Relaxed structures from a DFT study of interstitial C at the coherent twin boundary on (112) in Mo (Im-3m)

They can include metastable forms and reference structures, such as a clean host or a free molecule. Learned potentials proposed many of the starting structures, and made any amorphous part.

A guest at one site (CMo168), relaxed in r2SCAN with the slip held:
169
Lattice="0 -8.9119 0 8.1861 4.4559 0 0 0 36.1514" pbc="T T T"
Mo 0.917 -6.686 1.247
Mo 3.645 -6.685 1.248
Mo 0.917 -2.229 1.247
Mo 3.645 -2.23 1.248
Mo 6.374 -2.23 1.248
Mo 6.374 2.227 1.248
Mo 0.004 -4.457 2.531
Mo 2.733 -4.457 2.532
Mo 5.462 -4.457 2.531
Mo 0.005 -0.002 2.531
Mo 2.734 -0.002 2.531
Mo 5.462 -0.002 2.532
Mo 1.827 -6.686 3.82
Mo 1.827 -2.229 3.82
Mo 4.556 -2.23 3.819
Mo 7.285 -2.229 3.819
Mo 4.556 2.227 3.819
Mo 7.285 2.226 3.819
Mo 0.919 -4.457 5.096
Mo 3.648 -4.457 5.095
Mo 6.377 -4.457 5.096
Mo 0.92 -0.002 5.095
Mo 3.648 -0.002 5.096
Mo 6.377 -0.002 5.097
Mo 2.719 -6.685 6.381
Mo 2.719 -2.23 6.381
Mo 5.448 -2.23 6.381
Mo 8.176 -2.23 6.381
Mo 5.448 2.227 6.381
Mo 8.176 2.226 6.381
Mo 1.815 -4.457 7.63
Mo 4.544 -4.457 7.631
Mo 7.273 -4.457 7.631
Mo 1.815 -0.002 7.631
Mo 4.544 -0.002 7.631
Mo 7.273 -0.002 7.631
Mo 0.876 -6.685 8.984
Mo 3.603 -6.685 8.984
Mo 0.876 -2.23 8.984
Mo 3.603 -2.23 8.984
Mo 6.331 -2.23 8.984
Mo 6.331 2.227 8.984
Mo 1.815 -4.457 10.338
Mo 4.544 -4.457 10.337
Mo 7.273 -4.457 10.337
Mo 1.815 -0.002 10.337
Mo 4.544 -0.002 10.337
Mo 7.273 -0.002 10.337
Mo 2.719 -6.685 11.587
Mo 2.719 -2.23 11.587
Mo 5.448 -2.23 11.587
Mo 8.176 -2.23 11.587
Mo 5.448 2.227 11.587
Mo 8.176 2.226 11.587
Mo 0.919 -4.457 12.872
Mo 3.648 -4.457 12.873
Mo 6.377 -4.457 12.872
Mo 0.92 -0.002 12.873
Mo 3.648 -0.002 12.872
Mo 6.377 -0.002 12.871
Mo 1.827 -6.686 14.148
Mo 1.827 -2.229 14.148
Mo 4.556 -2.23 14.149
Mo 7.285 -2.229 14.149
Mo 4.556 2.227 14.149
Mo 7.285 2.226 14.149
Mo 0.004 -4.457 15.437
Mo 2.733 -4.457 15.436
Mo 5.462 -4.457 15.436
Mo 0.005 -0.002 15.437
Mo 2.734 -0.002 15.437
Mo 5.462 -0.002 15.436
Mo 0.917 -6.686 16.721
Mo 3.645 -6.685 16.72
Mo 0.917 -2.229 16.721
Mo 3.645 -2.23 16.72
Mo 6.374 -2.23 16.72
Mo 6.374 2.227 16.72
Mo 1.824 -4.457 18.003
Mo 4.556 -4.457 18.003
Mo 7.284 -4.457 18.005
Mo 1.826 -0.002 18
Mo 4.557 -0.002 18.004
Mo 7.284 -0.002 18
Mo 0.009 -6.686 19.286
Mo 2.737 -6.686 19.286
Mo 0.009 -2.229 19.286
Mo 2.737 -2.229 19.286
Mo 5.464 -2.229 19.285
Mo 5.464 2.226 19.285
Mo 0.917 -4.457 20.562
Mo 3.647 -4.457 20.568
Mo 6.375 -4.457 20.571
Mo 0.916 -0.002 20.574
Mo 3.641 -0.002 20.565
Mo 6.377 -0.002 20.569
Mo 1.822 -6.686 21.857
Mo 1.822 -2.229 21.857
Mo 4.55 -2.228 21.856
Mo 7.276 -2.231 21.857
Mo 4.55 2.225 21.856
Mo 7.276 2.228 21.857
Mo 0.003 -4.457 23.134
Mo 2.739 -4.457 23.115
Mo 5.452 -4.457 23.143
Mo 8.181 -4.457 23.146
Mo 2.713 -0.002 23.14
Mo 5.432 -0.002 23.111
Mo 0.911 -6.69 24.419
Mo 3.643 -6.683 24.435
Mo 0.911 -2.225 24.419
Mo 3.643 -2.232 24.435
Mo 6.362 -2.243 24.422
Mo 6.362 2.24 24.422
Mo 1.842 -4.457 25.641
Mo 7.123 -0.002 25.574
Mo 4.56 -4.457 25.699
Mo 7.277 -4.457 25.711
Mo 1.795 -0.002 25.701
Mo 4.488 -0.002 25.683
Mo 2.777 -6.701 27.06
Mo 0.06 -6.634 27.06
C 0.335 -4.457 27.06
Mo 0.06 -2.281 27.06
Mo 2.777 -2.214 27.06
Mo 5.455 -2.222 27.06
Mo 5.455 2.219 27.06
Mo 4.56 -4.457 28.421
Mo 7.277 -4.457 28.408
Mo 1.795 -0.002 28.418
Mo 4.488 -0.002 28.436
Mo 1.842 -4.457 28.478
Mo 7.123 -0.002 28.546
Mo 0.911 -6.69 29.701
Mo 3.643 -6.683 29.685
Mo 0.911 -2.225 29.701
Mo 3.643 -2.232 29.685
Mo 6.362 -2.243 29.698
Mo 6.362 2.24 29.698
Mo 0.003 -4.457 30.986
Mo 2.739 -4.457 31.004
Mo 5.452 -4.457 30.977
Mo 8.181 -4.457 30.973
Mo 2.713 -0.002 30.979
Mo 5.432 -0.002 31.008
Mo 1.822 -6.686 32.263
Mo 1.822 -2.229 32.263
Mo 4.55 -2.228 32.263
Mo 7.276 -2.231 32.262
Mo 4.55 2.225 32.263
Mo 7.276 2.228 32.262
Mo 6.375 -4.457 33.548
Mo 0.916 -0.002 33.545
Mo 0.917 -4.457 33.557
Mo 3.647 -4.457 33.551
Mo 3.641 -0.002 33.554
Mo 6.377 -0.002 33.55
Mo 0.009 -6.686 34.833
Mo 2.737 -6.686 34.833
Mo 0.009 -2.229 34.833
Mo 2.737 -2.229 34.833
Mo 5.464 -2.229 34.834
Mo 5.464 2.226 34.834
Mo 1.824 -4.457 36.116
Mo 4.556 -4.457 36.116
Mo 7.284 -4.457 36.114
Mo 1.826 -0.002 36.119
Mo 4.557 -0.002 36.116
Mo 7.284 -0.002 36.119

A guest at one site (CMo168), relaxed in r2SCAN with the slip held:
169
Lattice="0 -8.9119 0 8.1861 4.4559 0 0 0 36.1514" pbc="T T T"
Mo 0.882 -6.668 1.244
Mo 3.612 -6.668 1.244
Mo 0.883 -2.212 1.243
Mo 3.611 -2.212 1.244
Mo 6.34 -2.212 1.245
Mo 6.341 2.244 1.245
Mo 2.694 -4.442 2.528
Mo 5.422 -4.442 2.528
Mo 8.151 -4.442 2.528
Mo 2.693 0.014 2.528
Mo 5.422 0.014 2.528
Mo 8.151 0.013 2.528
Mo 1.786 -6.675 3.815
Mo 1.786 -2.219 3.814
Mo 4.514 -2.219 3.814
Mo 7.243 -2.219 3.814
Mo 4.514 2.237 3.815
Mo 7.243 2.237 3.815
Mo 0.877 -4.454 5.091
Mo 3.605 -4.454 5.091
Mo 6.334 -4.454 5.092
Mo 0.877 0.002 5.091
Mo 3.605 0.002 5.091
Mo 6.334 0.002 5.092
Mo 2.682 -6.691 6.374
Mo 2.682 -2.235 6.374
Mo 5.411 -2.235 6.374
Mo 8.14 -2.235 6.374
Mo 5.411 2.221 6.374
Mo 8.14 2.221 6.373
Mo 1.779 -4.475 7.63
Mo 4.507 -4.475 7.63
Mo 7.236 -4.475 7.629
Mo 1.779 -0.019 7.63
Mo 4.507 -0.019 7.63
Mo 7.236 -0.019 7.629
Mo 0.896 -6.725 8.976
Mo 3.625 -6.725 8.976
Mo 0.895 -2.269 8.976
Mo 3.623 -2.269 8.975
Mo 6.352 -2.269 8.976
Mo 6.353 2.186 8.975
Mo 1.863 -4.475 10.334
Mo 4.593 -4.475 10.335
Mo 7.321 -4.475 10.334
Mo 1.863 -0.019 10.334
Mo 4.593 -0.019 10.335
Mo 7.321 -0.019 10.334
Mo 0.028 -6.69 11.581
Mo 2.758 -6.69 11.582
Mo 0.029 -2.234 11.582
Mo 2.758 -2.234 11.582
Mo 5.486 -2.234 11.581
Mo 5.486 2.222 11.582
Mo 0.955 -4.453 12.867
Mo 3.683 -4.453 12.866
Mo 6.413 -4.453 12.867
Mo 0.955 0.003 12.867
Mo 3.683 0.003 12.866
Mo 6.413 0.003 12.867
Mo 1.855 -6.674 14.143
Mo 1.857 -2.218 14.143
Mo 4.586 -2.218 14.143
Mo 7.314 -2.218 14.143
Mo 4.586 2.238 14.143
Mo 7.315 2.238 14.143
Mo 0.028 -4.441 15.431
Mo 2.757 -4.441 15.432
Mo 5.485 -4.442 15.431
Mo 0.028 0.014 15.431
Mo 2.757 0.014 15.432
Mo 5.485 0.015 15.431
Mo 0.933 -6.667 16.713
Mo 3.657 -6.667 16.714
Mo 0.932 -2.211 16.718
Mo 3.658 -2.211 16.713
Mo 6.389 -2.211 16.713
Mo 6.388 2.245 16.717
Mo 1.834 -4.439 17.998
Mo 4.562 -4.44 18
Mo 7.289 -4.44 17.996
Mo 1.834 0.016 17.998
Mo 4.562 0.017 17.999
Mo 7.289 0.017 17.996
Mo 0.002 -6.67 19.273
Mo 2.74 -6.67 19.279
Mo 0.004 -2.214 19.283
Mo 2.733 -2.214 19.288
Mo 5.452 -2.214 19.271
Mo 5.46 2.242 19.28
Mo 6.351 -4.451 20.566
Mo 0.9 -4.443 20.56
Mo 3.634 -4.443 20.568
Mo 0.899 0.006 20.56
Mo 3.634 0.006 20.568
Mo 6.351 0.014 20.566
Mo 1.812 -6.681 21.817
Mo 7.205 -2.224 21.804
Mo 1.8 -2.226 21.867
Mo 4.509 -2.226 21.868
Mo 4.529 2.23 21.869
Mo 7.245 2.229 21.86
Mo 2.683 -4.465 23.144
Mo 2.682 -0.007 23.142
Mo 8.127 0.032 23.118
Mo 8.125 4.409 23.119
Mo 5.396 -4.472 23.157
Mo 5.397 0.001 23.158
Mo 0.679 -6.699 24.172
Mo 0.894 -2.25 24.446
Mo 6.272 -2.246 24.434
Mo 3.589 -6.705 24.485
Mo 3.587 -2.247 24.472
Mo 6.346 2.21 24.457
Mo 1.763 -4.551 25.711
Mo 4.511 -4.488 25.741
Mo 7.223 -4.485 25.672
Mo 1.763 0.016 25.711
Mo 4.511 -0.032 25.743
Mo 7.226 -0.036 25.672
C 1.827 -6.74 25.772
Mo 0.069 -6.743 27.049
Mo 0.081 -2.284 27.064
Mo 2.774 -2.285 27.099
Mo 5.486 -2.284 27.085
Mo 5.586 2.175 27.089
Mo 2.984 -6.736 27.356
Mo 1.906 -4.482 28.446
Mo 7.355 -4.476 28.403
Mo 1.907 -0.038 28.446
Mo 7.357 -0.044 28.402
Mo 4.647 -4.463 28.469
Mo 4.65 -0.057 28.466
Mo 0.979 -6.702 29.707
Mo 0.965 -2.246 29.692
Mo 3.698 -2.245 29.702
Mo 6.448 -2.246 29.695
Mo 6.444 2.211 29.698
Mo 3.729 -6.7 29.787
Mo 0.038 -4.464 30.974
Mo 2.762 -4.456 30.996
Mo 5.506 -4.452 30.987
Mo 0.038 -0.005 30.975
Mo 2.764 -0.013 30.996
Mo 5.507 -0.016 30.986
Mo 1.836 -6.681 32.275
Mo 1.838 -2.226 32.263
Mo 4.573 -2.225 32.261
Mo 7.301 -2.225 32.261
Mo 4.576 2.231 32.278
Mo 7.298 2.231 32.263
Mo 0.919 -4.445 33.549
Mo 6.382 -4.446 33.55
Mo 0.92 0.008 33.549
Mo 6.381 0.009 33.55
Mo 3.649 -4.444 33.552
Mo 3.65 0.007 33.552
Mo 2.724 -6.67 34.837
Mo 2.724 -2.214 34.833
Mo 5.454 -2.214 34.833
Mo 8.181 -2.214 34.836
Mo 5.454 2.242 34.836
Mo 8.182 2.242 34.832
Mo 1.802 -4.44 36.115
Mo 4.531 -4.44 36.114
Mo 7.26 -4.44 36.114
Mo 1.802 0.015 36.115
Mo 4.531 0.015 36.114
Mo 7.26 0.016 36.114

A guest at one site (CMo168), relaxed in r2SCAN with the slip held:
169
Lattice="0 -8.9119 0 8.1861 4.4559 0 0 0 36.1514" pbc="T T T"
Mo 0.904 -6.682 1.24
Mo 3.632 -6.682 1.24
Mo 0.904 -2.226 1.239
Mo 3.632 -2.226 1.24
Mo 6.361 -2.226 1.24
Mo 6.361 2.23 1.24
Mo 2.721 -4.454 2.523
Mo 5.449 -4.454 2.523
Mo 8.178 -4.454 2.523
Mo 2.721 0.002 2.523
Mo 5.449 0.003 2.523
Mo 8.178 0.002 2.523
Mo 1.816 -6.682 3.81
Mo 1.816 -2.226 3.81
Mo 4.545 -2.226 3.81
Mo 7.274 -2.226 3.81
Mo 4.545 2.23 3.81
Mo 7.274 2.23 3.81
Mo 0.911 -4.454 5.087
Mo 3.639 -4.454 5.086
Mo 6.368 -4.454 5.086
Mo 0.911 0.002 5.087
Mo 3.639 0.002 5.086
Mo 6.368 0.002 5.086
Mo 2.714 -6.682 6.37
Mo 2.714 -2.226 6.37
Mo 5.443 -2.226 6.37
Mo 8.171 -2.226 6.37
Mo 5.443 2.23 6.369
Mo 8.171 2.23 6.37
Mo 1.815 -4.454 7.621
Mo 4.544 -4.454 7.62
Mo 7.272 -4.454 7.621
Mo 1.815 0.002 7.621
Mo 4.544 0.002 7.62
Mo 7.272 0.002 7.621
Mo 0.891 -6.682 8.974
Mo 3.62 -6.682 8.974
Mo 0.891 -2.226 8.974
Mo 3.62 -2.226 8.973
Mo 6.348 -2.226 8.973
Mo 6.348 2.23 8.974
Mo 1.809 -4.454 10.326
Mo 4.537 -4.454 10.326
Mo 7.267 -4.454 10.327
Mo 1.809 0.003 10.326
Mo 4.537 0.002 10.326
Mo 7.267 0.003 10.327
Mo 2.707 -6.682 11.578
Mo 2.708 -2.226 11.578
Mo 5.436 -2.226 11.577
Mo 8.163 -2.226 11.578
Mo 5.436 2.23 11.579
Mo 8.164 2.23 11.578
Mo 0.902 -4.454 12.862
Mo 3.63 -4.454 12.862
Mo 6.359 -4.454 12.861
Mo 0.902 0.002 12.862
Mo 3.63 0.003 12.862
Mo 6.359 0.003 12.861
Mo 1.803 -6.682 14.138
Mo 1.805 -2.226 14.135
Mo 4.535 -2.226 14.137
Mo 7.264 -2.226 14.136
Mo 4.534 2.23 14.14
Mo 7.264 2.23 14.141
Mo 2.709 -4.454 15.427
Mo 5.436 -4.454 15.425
Mo 8.167 -4.455 15.426
Mo 2.709 0.002 15.427
Mo 5.436 0.002 15.425
Mo 8.167 0.003 15.426
Mo 0.896 -6.682 16.705
Mo 3.616 -6.682 16.711
Mo 0.89 -2.226 16.718
Mo 3.608 -2.226 16.699
Mo 6.343 -2.226 16.702
Mo 6.346 2.23 16.713
Mo 1.804 -4.451 17.997
Mo 4.522 -4.459 17.992
Mo 7.255 -4.457 17.987
Mo 1.804 0 17.997
Mo 4.522 0.008 17.992
Mo 7.255 0.005 17.987
Mo 5.39 -2.226 19.222
Mo 8.182 -2.226 19.233
Mo 2.717 -6.682 19.288
Mo 2.703 -2.226 19.288
Mo 5.438 2.23 19.283
Mo 8.177 2.23 19.285
Mo 6.338 -4.491 20.544
Mo 6.338 0.039 20.544
Mo 0.896 -4.452 20.565
Mo 3.611 -4.464 20.583
Mo 0.896 0 20.565
Mo 3.611 0.013 20.583
Mo 7.081 -2.226 21.596
Mo 1.798 -6.682 21.908
Mo 1.797 -2.226 21.891
Mo 4.491 -2.226 21.863
Mo 4.552 2.23 21.879
Mo 7.286 2.23 21.875
Mo 5.472 -4.452 23.14
Mo 5.472 0.001 23.14
Mo 0.019 -8.859 23.172
C 0.042 -6.682 23.186
Mo 0.019 -4.505 23.172
Mo 2.757 -4.45 23.188
Mo 2.757 -0.002 23.188
Mo 3.696 -2.226 24.449
Mo 6.443 -2.226 24.428
Mo 6.45 2.23 24.439
Mo 3.759 -6.682 24.466
Mo 0.953 -2.226 24.453
Mo 1.178 -6.682 24.78
Mo 7.344 -4.457 25.736
Mo 4.631 -4.448 25.72
Mo 4.631 -0.003 25.72
Mo 7.344 0.006 25.736
Mo 1.912 -4.402 25.761
Mo 1.912 -0.049 25.761
Mo 0.034 -6.682 27.136
Mo 0.053 -2.226 27.085
Mo 2.792 -2.226 27.08
Mo 5.513 -2.226 27.082
Mo 5.527 2.23 27.076
Mo 2.825 -6.682 27.158
Mo 7.285 -4.458 28.45
Mo 4.565 -4.444 28.44
Mo 4.565 -0.008 28.44
Mo 7.285 0.007 28.45
Mo 1.833 -4.462 28.455
Mo 1.833 0.011 28.455
Mo 0.927 -6.682 29.72
Mo 3.666 -6.682 29.691
Mo 0.934 -2.226 29.693
Mo 3.657 -2.226 29.696
Mo 6.385 -2.226 29.703
Mo 6.387 2.23 29.691
Mo 2.73 -4.453 30.983
Mo 5.456 -4.453 30.981
Mo 8.183 -4.456 30.984
Mo 2.73 0.002 30.983
Mo 5.456 0.001 30.981
Mo 8.183 0.004 30.984
Mo 1.823 -6.682 32.258
Mo 1.82 -2.226 32.259
Mo 4.548 -2.226 32.258
Mo 7.275 -2.226 32.262
Mo 4.551 2.23 32.257
Mo 7.278 2.23 32.256
Mo 0.913 -4.453 33.547
Mo 3.641 -4.453 33.547
Mo 6.37 -4.453 33.547
Mo 0.913 0.002 33.547
Mo 3.641 0.001 33.547
Mo 6.37 0.002 33.547
Mo 0 -6.682 34.829
Mo 2.729 -6.682 34.829
Mo 0 -2.226 34.828
Mo 2.729 -2.226 34.828
Mo 5.457 -2.226 34.829
Mo 5.457 2.23 34.828
Mo 1.815 -4.454 36.11
Mo 4.544 -4.454 36.109
Mo 7.273 -4.454 36.11
Mo 1.815 0.002 36.11
Mo 4.544 0.002 36.109
Mo 7.273 0.003 36.11

A guest at one site (CMo168), relaxed in r2SCAN with the slip held:
169
Lattice="0 -8.9119 0 8.1861 4.4559 0 0 0 36.1514" pbc="T T T"
Mo 0.898 -6.681 1.225
Mo 3.627 -6.681 1.225
Mo 0.899 -2.225 1.225
Mo 3.627 -2.225 1.225
Mo 6.356 -2.225 1.225
Mo 6.356 2.231 1.225
Mo 2.717 -4.453 2.507
Mo 5.446 -4.453 2.507
Mo 8.175 -4.453 2.507
Mo 2.717 0.003 2.507
Mo 5.446 0.003 2.507
Mo 8.175 0.003 2.507
Mo 1.815 -6.681 3.795
Mo 1.815 -2.225 3.796
Mo 4.543 -2.225 3.795
Mo 7.272 -2.225 3.795
Mo 4.543 2.231 3.795
Mo 7.272 2.231 3.796
Mo 0.913 -4.453 5.071
Mo 3.641 -4.453 5.071
Mo 6.37 -4.453 5.071
Mo 0.913 0.003 5.071
Mo 3.641 0.003 5.071
Mo 6.37 0.003 5.071
Mo 2.72 -6.681 6.355
Mo 2.719 -2.225 6.356
Mo 5.448 -2.225 6.354
Mo 8.175 -2.225 6.355
Mo 5.446 2.231 6.356
Mo 8.177 2.231 6.356
Mo 1.827 -4.453 7.605
Mo 4.555 -4.452 7.606
Mo 7.283 -4.454 7.604
Mo 1.827 0.003 7.605
Mo 4.555 0.002 7.606
Mo 7.283 0.005 7.604
Mo 0.9 -6.681 8.96
Mo 3.624 -6.681 8.961
Mo 0.9 -2.225 8.964
Mo 3.627 -2.225 8.957
Mo 6.358 -2.225 8.96
Mo 6.358 2.231 8.962
Mo 1.784 -4.451 10.311
Mo 4.512 -4.454 10.313
Mo 7.24 -4.453 10.308
Mo 1.784 0.001 10.311
Mo 4.512 0.004 10.313
Mo 7.24 0.004 10.308
Mo 2.685 -6.681 11.563
Mo 2.681 -2.225 11.576
Mo 5.396 -2.225 11.554
Mo 8.132 -2.225 11.559
Mo 5.407 2.231 11.567
Mo 8.136 2.231 11.57
Mo 0.864 -4.448 12.845
Mo 0.864 -0.001 12.845
Mo 6.317 -4.459 12.851
Mo 3.601 -4.45 12.854
Mo 3.601 0 12.854
Mo 6.317 0.009 12.851
Mo 1.785 -6.681 14.086
Mo 1.778 -2.225 14.139
Mo 4.49 -2.225 14.145
Mo 7.177 -2.225 14.071
Mo 4.504 2.231 14.143
Mo 7.226 2.231 14.138
Mo 2.672 -4.451 15.421
Mo 5.389 -4.462 15.44
Mo 8.115 -4.489 15.4
Mo 2.672 0.001 15.421
Mo 5.389 0.012 15.44
Mo 8.115 0.04 15.4
Mo 0.671 -6.681 16.441
Mo 0.886 -2.225 16.733
Mo 3.579 -2.225 16.75
Mo 6.273 -2.225 16.723
Mo 6.338 2.231 16.737
Mo 3.584 -6.681 16.759
C 1.825 -6.681 18.021
Mo 1.811 -4.506 18.024
Mo 4.548 -4.451 18.048
Mo 7.259 -4.453 18.001
Mo 4.548 0.002 18.048
Mo 7.259 0.004 18.001
Mo 1.811 0.056 18.024
Mo 0.044 -6.681 19.286
Mo 0.043 -2.225 19.3
Mo 2.735 -2.225 19.317
Mo 5.471 -2.225 19.312
Mo 5.535 2.231 19.327
Mo 2.954 -6.681 19.615
Mo 0.953 -4.451 20.627
Mo 3.696 -4.416 20.65
Mo 6.423 -4.443 20.608
Mo 0.953 0.002 20.627
Mo 3.696 -0.034 20.65
Mo 6.423 -0.006 20.608
Mo 1.853 -2.225 21.91
Mo 4.592 -2.225 21.911
Mo 7.314 -2.225 21.904
Mo 7.327 2.231 21.904
Mo 1.847 -6.681 21.966
Mo 4.642 2.231 21.979
Mo 0.039 -4.45 23.194
Mo 2.775 -4.448 23.204
Mo 5.509 -4.447 23.197
Mo 0.039 0 23.194
Mo 2.775 -0.001 23.204
Mo 5.509 -0.003 23.197
Mo 0.967 -6.681 24.487
Mo 3.707 -6.681 24.491
Mo 0.97 -2.225 24.473
Mo 3.702 -2.225 24.479
Mo 6.432 -2.225 24.481
Mo 6.442 2.231 24.495
Mo 1.881 -4.451 25.734
Mo 4.612 -4.452 25.736
Mo 7.339 -4.452 25.731
Mo 1.881 0.001 25.734
Mo 4.612 0.003 25.736
Mo 7.339 0.002 25.731
Mo 0.084 -6.681 27.082
Mo 2.808 -6.681 27.084
Mo 0.082 -2.225 27.085
Mo 2.808 -2.225 27.079
Mo 5.536 -2.225 27.08
Mo 5.537 2.231 27.083
Mo 1.837 -4.453 28.44
Mo 4.567 -4.451 28.441
Mo 7.295 -4.454 28.438
Mo 1.837 0.003 28.44
Mo 4.567 0.002 28.441
Mo 7.295 0.004 28.438
Mo 0.934 -6.681 29.685
Mo 3.665 -6.681 29.684
Mo 0.935 -2.225 29.683
Mo 3.663 -2.225 29.684
Mo 6.394 -2.225 29.684
Mo 6.393 2.231 29.686
Mo -0.001 -8.909 30.969
Mo -0.001 -4.453 30.969
Mo 2.728 -4.453 30.969
Mo 5.457 -4.453 30.97
Mo 2.728 0.003 30.969
Mo 5.457 0.003 30.97
Mo 1.818 -6.681 32.244
Mo 1.818 -2.225 32.244
Mo 4.547 -2.225 32.244
Mo 7.275 -2.225 32.244
Mo 4.547 2.231 32.244
Mo 7.276 2.231 32.244
Mo 0.908 -4.453 33.533
Mo 3.637 -4.453 33.532
Mo 6.366 -4.453 33.533
Mo 0.908 0.003 33.533
Mo 3.637 0.003 33.532
Mo 6.366 0.003 33.533
Mo 2.724 -6.681 34.814
Mo 2.724 -2.225 34.814
Mo 5.452 -2.225 34.814
Mo 8.181 -2.225 34.814
Mo 5.452 2.231 34.814
Mo 8.181 2.231 34.814
Mo 1.81 -4.453 36.095
Mo 4.539 -4.453 36.095
Mo 7.267 -4.453 36.095
Mo 1.81 0.003 36.095
Mo 4.539 0.003 36.095
Mo 7.267 0.003 36.095
